Relaxed structures from a DFT study of one V atom on free-standing graphene with a Stone-Wales defect

They can include metastable forms and reference structures, such as a clean host or a free molecule. Learned potentials proposed many of the starting structures, and made any amorphous part.

A slab (C72V, net moment 1 μB), relaxed in r2SCAN+rVV10:
73
Lattice="14.7285 0 0 -7.3642 12.7552 0 0 0 14" pbc="T T F"
C 0.268 0.466 6.082
C 1.739 0.57 6.109
C -0.379 1.792 6.108
C 1.946 1.961 6.073
C 0.723 2.667 6.072
C 3.166 2.592 6.227
C 0.66 4.039 6.227
C 4.225 0.383 6.401
C 4.33 1.809 6.352
C 13.009 2.399 6.365
C -1.783 3.852 6.401
C 3.125 3.983 6.369
C -0.6 4.656 6.351
C 1.885 4.699 6.369
C -4.429 12.467 6.366
C 5.565 2.48 6.514
C -0.636 6.06 6.513
C 6.739 0.344 6.624
C 11.793 1.672 6.602
C 6.788 1.756 6.602
C 10.535 2.403 6.647
C 10.495 3.836 6.635
C 5.559 3.891 6.631
C 4.337 4.629 6.611
C 11.703 4.567 6.559
C -3.073 6.009 6.624
C 1.838 6.072 6.611
C -1.876 6.757 6.602
C 0.589 6.761 6.631
C -3.188 10.326 6.647
C -1.928 11.008 6.635
C -4.45 11.05 6.602
C -1.899 12.419 6.559
C 9.275 1.72 6.703
C 8.034 2.438 6.673
C 8.024 3.856 6.732
C 9.253 4.555 6.738
C -1.908 8.178 6.673
C -3.15 8.894 6.703
C -0.675 8.878 6.732
C -0.684 10.292 6.738
C 11.789 0.238 6.848
C 9.248 0.308 6.784
C 6.788 4.57 6.784
C 9.221 5.976 6.824
C 10.419 6.724 6.753
C -4.359 8.164 6.784
C 0.561 8.165 6.784
C -5.69 10.33 6.848
C 0.563 10.975 6.824
C 0.611 12.386 6.753
C 4.294 6.01 6.853
C 3.055 6.725 6.853
C 9.124 8.88 6.927
C 7.066 12.241 6.909
C 3.126 12.343 6.927
C 6.763 5.971 6.965
C 7.99 6.674 6.987
C 1.787 8.844 6.965
C 1.783 10.257 6.987
C 5.514 6.666 7.059
C 3.014 8.11 7.059
C 7.955 8.087 7.101
C 3.024 10.934 7.101
C 7.725 10.928 7.054
C 5.599 12.156 7.054
C 5.472 8.047 7.273
C 6.706 8.719 7.307
C 4.23 8.764 7.273
C 6.647 10.096 7.334
C 4.196 10.168 7.307
C 5.418 10.806 7.334
V 0.682 1.187 7.928

A slab (C72V, net moment 1 μB), relaxed in r2SCAN+rVV10:
73
Lattice="14.7285 0 0 -7.3642 12.7552 0 0 0 14" pbc="T T F"
C 6.629 10.073 6.11
C 5.407 10.779 6.11
C 7.731 10.947 6.115
C 5.613 12.171 6.115
C 7.084 12.273 6.068
C 6.694 8.704 6.286
C 4.189 10.15 6.286
C 11.783 0.277 6.371
C 7.955 8.088 6.397
C 9.138 8.892 6.421
C -5.654 10.344 6.371
C 3.024 10.934 6.397
C 3.129 12.361 6.421
C 5.471 8.047 6.452
C 4.232 8.763 6.452
C 9.253 0.326 6.576
C 9.282 1.737 6.649
C 11.805 1.695 6.598
C 9.231 5.987 6.635
C 7.991 6.685 6.565
C 10.429 6.735 6.645
C -4.347 8.178 6.576
C -3.139 8.908 6.649
C 1.791 10.264 6.565
C 0.567 10.989 6.635
C -4.437 11.072 6.598
C 0.616 12.401 6.645
C 10.543 2.419 6.653
C 10.505 3.851 6.715
C 9.263 4.566 6.701
C 6.767 5.985 6.7
C 5.518 6.676 6.697
C 3.02 8.118 6.697
C 1.797 8.855 6.7
C -3.179 10.341 6.653
C -0.679 10.306 6.702
C -1.92 11.025 6.715
C 6.743 0.359 6.769
C 6.792 1.77 6.847
C 13.046 2.416 6.837
C 8.039 2.453 6.762
C 8.03 3.867 6.768
C 6.795 4.58 6.84
C 11.715 4.581 6.793
C -3.063 6.021 6.769
C -1.865 6.768 6.847
C -1.898 8.19 6.762
C 0.567 8.176 6.84
C -0.669 8.889 6.768
C -1.893 12.437 6.793
C -4.433 12.507 6.837
C 4.228 0.402 6.93
C 0.293 0.51 6.874
C -1.768 3.864 6.93
C 4.302 6.022 6.939
C 3.062 6.738 6.939
C 1.756 0.591 7.033
C -0.368 1.817 7.033
C 5.572 2.487 7.019
C 5.569 3.9 7.02
C -0.635 6.07 7.019
C 0.591 6.774 7.02
C 4.33 1.81 7.119
C 4.342 4.635 7.125
C -0.6 4.656 7.119
C 1.84 6.079 7.125
C 1.936 1.937 7.33
C 0.708 2.647 7.33
C 3.158 2.573 7.327
C 0.647 4.023 7.327
C 3.124 3.978 7.319
C 1.881 4.696 7.319
V 6.688 11.587 7.932

A slab (C72V, net moment 1 μB), relaxed in r2SCAN+rVV10:
73
Lattice="14.7285 0 0 -7.3642 12.7552 0 0 0 14" pbc="T T F"
C 5.406 10.766 5.934
C 6.632 10.067 5.952
C 6.693 8.7 6.088
C 4.192 10.152 6.084
C 5.615 12.149 6.098
C 5.465 8.038 6.224
C 4.226 8.755 6.224
C 7.716 10.915 6.174
C 7.953 8.091 6.28
C 3.02 10.939 6.281
C 7.055 12.214 6.273
C 11.795 0.261 6.371
C 7.991 6.686 6.45
C 9.128 8.892 6.372
C -5.687 10.349 6.381
C 1.783 10.268 6.448
C 3.115 12.348 6.386
C 9.252 0.322 6.548
C 5.515 6.674 6.514
C 3.018 8.119 6.514
C -4.356 8.186 6.536
C 9.284 1.741 6.63
C 11.812 1.712 6.576
C 10.541 2.43 6.633
C 9.261 4.574 6.645
C 6.766 5.985 6.559
C 9.228 5.996 6.565
C 10.424 6.747 6.598
C -3.149 8.919 6.623
C 1.791 8.858 6.556
C -0.687 10.313 6.647
C -3.193 10.354 6.638
C 0.564 10.994 6.567
C -4.453 11.084 6.607
C 0.613 12.404 6.606
C 6.743 0.365 6.748
C 0.34 0.58 6.717
C 8.045 2.456 6.729
C 8.033 3.873 6.707
C 10.506 3.86 6.682
C 6.796 4.587 6.746
C -3.067 6.037 6.739
C -1.907 8.204 6.723
C 0.565 8.185 6.742
C -0.675 8.9 6.704
C -1.929 11.033 6.688
C 6.794 1.775 6.82
C 13.039 2.446 6.791
C 11.713 4.598 6.77
C 4.304 6.03 6.798
C 3.064 6.747 6.797
C -1.871 6.782 6.812
C -1.896 12.446 6.78
C -4.435 12.517 6.83
C 4.231 0.413 6.927
C -1.77 3.895 6.912
C 0.594 6.788 6.947
C 1.767 0.628 6.987
C -0.34 1.843 6.962
C 5.577 2.497 6.986
C 5.572 3.912 6.951
C 4.351 4.652 7.049
C -0.635 6.086 6.979
C 1.846 6.097 7.044
C 4.337 1.825 7.106
C -0.598 4.679 7.096
C 1.949 1.97 7.331
C 3.173 2.601 7.326
C 0.732 2.68 7.339
C 0.66 4.047 7.32
C 3.137 4.005 7.292
C 1.894 4.722 7.289
V 13.259 0.311 8.066

A slab (C72V, net moment 3 μB), relaxed in r2SCAN+rVV10:
73
Lattice="14.7285 0 0 -7.3642 12.7552 0 0 0 14" pbc="T T F"
C 5.93 11.758 5.899
C 7.41 11.874 6.095
V 13.404 0.81 6.255
C 0.639 0.321 6.361
C 5.539 10.627 6.605
C 7.873 10.665 6.726
C 6.72 9.928 6.959
C 1.829 0.57 7.064
C -5.581 10.231 7.133
C 4.292 10.192 7.124
C -4.362 11.028 7.183
C -4.355 12.474 7.192
C 11.701 0.481 7.345
C 3.106 11 7.258
C 3.135 12.45 7.334
C -3.123 10.327 7.41
C 4.251 0.393 7.472
C 9.237 0.383 7.526
C 6.724 8.697 7.544
C 9.175 8.852 7.543
C -0.628 10.322 7.542
C 1.863 10.313 7.472
C -1.872 11.026 7.461
C 0.618 11.022 7.502
C -1.868 12.439 7.492
C 0.624 12.437 7.521
C 6.741 0.382 7.585
C 1.835 1.867 7.642
C 4.279 8.827 7.558
C -3.103 8.911 7.605
C 4.27 1.798 7.719
C 6.738 1.789 7.745
C 9.205 1.797 7.695
C 11.639 1.846 7.663
C 5.483 8.079 7.73
C 7.974 8.099 7.729
C -4.321 8.185 7.711
C -1.867 8.214 7.74
C -0.63 8.911 7.675
C 1.837 8.897 7.659
C -0.639 1.881 7.773
C 5.503 2.489 7.849
C 7.968 2.491 7.817
C 10.411 2.537 7.762
C 12.879 2.578 7.831
C 0.602 8.206 7.777
C 3.052 8.166 7.771
C 0.59 2.543 7.878
C 3.052 2.52 7.868
C 10.417 3.94 7.911
C 11.638 4.674 7.949
C -3.089 6.087 7.945
C -1.862 6.803 7.905
C 10.411 6.777 7.905
C 5.502 3.896 8.023
C 7.966 3.901 7.967
C -1.861 3.989 7.95
C 6.733 4.599 8.047
C 9.191 4.625 7.983
C -0.632 4.68 8.046
C 6.734 6.013 8.046
C 9.197 6.037 7.985
C -0.632 6.099 7.997
C 1.818 6.07 8.046
C 5.492 6.706 7.996
C 7.969 6.715 7.968
C 0.598 6.796 7.957
C 3.049 6.76 7.992
C 3.045 3.924 8.075
C 0.591 3.955 8.069
C 4.272 4.612 8.094
C 1.82 4.651 8.101
C 4.264 6.024 8.066

A slab (C72V, net moment 3 μB), relaxed in r2SCAN+rVV10:
73
Lattice="14.7285 0 0 -7.3642 12.7552 0 0 0 14" pbc="T T F"
C 4.293 4.619 5.915
C 4.281 6.031 5.867
C 3.047 6.743 5.893
C 5.51 6.726 5.908
C 3.068 3.93 6.014
C 5.521 3.903 5.986
C 1.833 4.635 6.042
C 6.75 4.606 6.007
C 1.819 6.045 5.962
C 6.744 6.021 5.981
C 0.587 6.753 6.05
C 5.494 8.132 6.001
C 3.038 8.157 5.956
C 4.267 8.85 6.029
C 1.809 8.87 6.045
C 5.524 2.49 6.119
C 7.977 3.898 6.135
C 7.97 6.725 6.111
C 0.579 8.169 6.081
C 1.807 10.283 6.149
C 6.749 1.779 6.188
C 3.092 2.537 6.236
C 7.98 2.483 6.206
C 0.615 3.939 6.241
C 9.204 4.602 6.204
C -0.638 6.048 6.156
C 9.198 6.02 6.184
C -1.867 6.756 6.226
C 6.713 8.809 6.22
C -0.648 8.877 6.211
C 4.26 10.253 6.226
C 0.579 10.993 6.222
C 3.037 10.981 6.244
C 6.732 0.364 6.26
C 9.187 0.355 6.325
C 4.301 1.796 6.264
C 9.205 1.774 6.334
C 10.43 3.895 6.335
C -0.627 4.634 6.255
C 11.65 4.621 6.329
C -3.086 6.038 6.263
C 10.414 6.742 6.258
C 7.959 8.132 6.252
C -1.877 8.176 6.272
C -0.656 10.292 6.271
C 0.592 12.408 6.261
C 10.439 2.476 6.434
C -1.848 3.927 6.403
C -4.322 8.159 6.361
C -3.106 8.884 6.408
C -1.883 11.002 6.409
C -1.864 12.418 6.365
C 3.039 12.392 6.395
C 4.285 0.383 6.46
C 9.175 8.852 6.45
C -3.125 10.307 6.543
C 5.467 10.914 6.544
C 11.638 0.32 6.621
C 11.669 1.766 6.611
C 1.912 1.897 6.619
C 12.905 2.515 6.627
C 0.646 2.564 6.561
C 6.677 10.151 6.6
C -0.564 1.9 6.843
C -5.58 10.235 6.814
C -4.348 11.013 6.81
C 5.437 12.293 6.832
C -4.29 12.469 6.822
C 1.987 0.588 7.124
C 7.848 10.741 7.108
C 0.899 0.241 7.931
C 7.602 11.851 7.919
V 13.73 0.57 8.133

A slab (C72V, net moment 1 μB), relaxed in r2SCAN+rVV10:
73
Lattice="14.7285 0 0 -7.3642 12.7552 0 0 0 14" pbc="T T F"
C 4.269 6.026 5.897
C 3.04 6.739 5.923
C 5.499 6.723 5.903
C 5.485 8.129 5.939
C 3.03 8.152 5.948
C 5.512 3.903 6.003
C 4.281 4.613 5.957
C 6.743 4.607 5.995
C 1.812 6.045 6.009
C 6.735 6.022 5.967
C 4.256 8.844 5.971
C 1.805 8.871 6.027
V 0.101 0.195 6.143
C 5.518 2.493 6.132
C 7.975 2.483 6.133
C 3.058 3.922 6.062
C 7.97 3.901 6.084
C 1.825 4.638 6.096
C 9.197 4.609 6.143
C 9.19 6.025 6.144
C 7.961 6.729 6.078
C 0.582 6.755 6.078
C 0.575 8.171 6.083
C 6.71 8.816 6.101
C 1.804 10.284 6.085
C 4.245 10.252 6.086
C 3.037 10.984 6.107
C 6.739 0.365 6.217
C 9.201 0.359 6.195
C 6.746 1.781 6.156
C 9.204 1.773 6.193
C 10.425 3.903 6.233
C -3.094 6.047 6.228
C -0.642 6.056 6.172
C 10.408 6.749 6.215
C -1.873 6.763 6.214
C 7.951 8.137 6.185
C -1.88 8.179 6.247
C -0.649 8.88 6.193
C -0.653 10.296 6.236
C 5.465 10.943 6.228
C 0.579 10.996 6.167
C 5.532 12.348 6.239
C 0.6 12.411 6.189
C 3.069 12.402 6.201
C 11.684 0.336 6.276
C 4.297 1.8 6.297
C 11.665 1.771 6.347
C 3.08 2.526 6.272
C 10.44 2.477 6.256
C 0.605 3.956 6.269
C -0.633 4.642 6.265
C 11.639 4.629 6.266
C -4.326 8.166 6.308
C -1.856 12.418 6.338
C -1.862 3.931 6.356
C -3.111 8.887 6.356
C 9.169 8.865 6.372
C 6.667 10.185 6.358
C -1.88 11.005 6.37
C 4.294 0.382 6.47
C 12.877 2.519 6.474
C -3.124 10.309 6.485
C -0.615 1.883 6.63
C 1.886 1.878 6.648
C 0.612 2.563 6.551
C -5.583 10.252 6.675
C -4.348 11.013 6.725
C -4.271 12.462 6.804
C 7.82 10.802 6.905
C 1.997 0.568 7.185
C 7.688 11.777 7.93
C 1.025 0.088 8.103

A slab (C72V, net moment 1 μB), relaxed in r2SCAN+rVV10:
73
Lattice="14.7285 0 0 -7.3642 12.7552 0 0 0 14" pbc="T T F"
C 0.747 2.684 5.936
C 1.966 1.972 5.953
C -0.346 1.812 6.098
C 3.179 2.602 6.09
C 0.672 4.042 6.086
C 1.773 0.609 6.173
C 3.139 3.997 6.228
C 1.899 4.711 6.228
C 0.318 0.531 6.271
C 4.337 1.816 6.282
C -0.596 4.664 6.283
C 4.231 0.397 6.372
C 13.039 2.403 6.37
C -1.768 3.877 6.386
C -0.633 6.07 6.45
C -4.439 12.499 6.38
C 5.573 2.486 6.451
C 4.345 4.635 6.519
C 11.715 4.574 6.547
C 1.845 6.075 6.518
C -1.899 12.427 6.535
C 6.737 0.347 6.597
C 11.79 1.663 6.573
C 6.789 1.759 6.565
C 8.037 2.441 6.645
C 10.533 2.404 6.631
C 10.502 3.837 6.628
C 5.567 3.896 6.562
C -3.068 6.015 6.605
C -1.871 6.763 6.567
C 0.592 6.768 6.559
C -1.908 8.187 6.647
C -3.196 10.336 6.636
C -1.931 11.015 6.622
C -4.458 11.062 6.605
C 9.277 1.72 6.68
C 8.03 3.854 6.708
C 6.793 4.569 6.748
C 9.263 4.553 6.729
C 10.423 6.726 6.746
C 0.562 8.166 6.745
C -3.152 8.903 6.687
C -0.677 8.882 6.705
C -0.691 10.298 6.723
C 7.036 12.164 6.713
C 0.606 12.386 6.737
C 11.769 0.233 6.788
C 9.242 0.306 6.768
C 4.297 6.005 6.803
C 9.228 5.977 6.82
C 3.056 6.721 6.802
C -4.359 8.168 6.779
C -5.69 10.33 6.827
C 0.559 10.977 6.811
C 1.786 8.84 6.949
C 9.126 8.878 6.925
C 3.11 12.334 6.91
C 6.765 5.966 6.954
C 7.994 6.67 6.987
C 3.01 8.101 7.048
C 1.779 10.255 6.979
C 7.707 10.904 6.984
C 5.602 12.121 6.958
C 5.515 6.654 7.052
C 7.955 8.08 7.106
C 3.017 10.927 7.095
C 5.468 8.03 7.294
C 4.225 8.747 7.29
C 6.701 8.7 7.325
C 6.636 10.076 7.329
C 4.193 10.154 7.32
C 5.413 10.774 7.337
V 13.724 1.108 8.064
